Relaxed crystal structures

Sc3Mn2P3 (P4/nmm), relaxed in PBEsol:
{"group": "P4/nmm", "origin": 2, "cell": {"a": 3.642, "c": 18.47}, "sites": [["Sc", "2c", 0.25, 0.25, 0.9292], ["Sc", "2c", 0.25, 0.25, 0.2054], ["Sc", "2c", 0.25, 0.25, 0.5546], ["Mn", "4f", 0.75, 0.25, 0.3239], ["P", "2c", 0.25, 0.25, 0.0694], ["P", "2c", 0.25, 0.25, 0.7545], ["P", "2c", 0.25, 0.25, 0.4048]]}
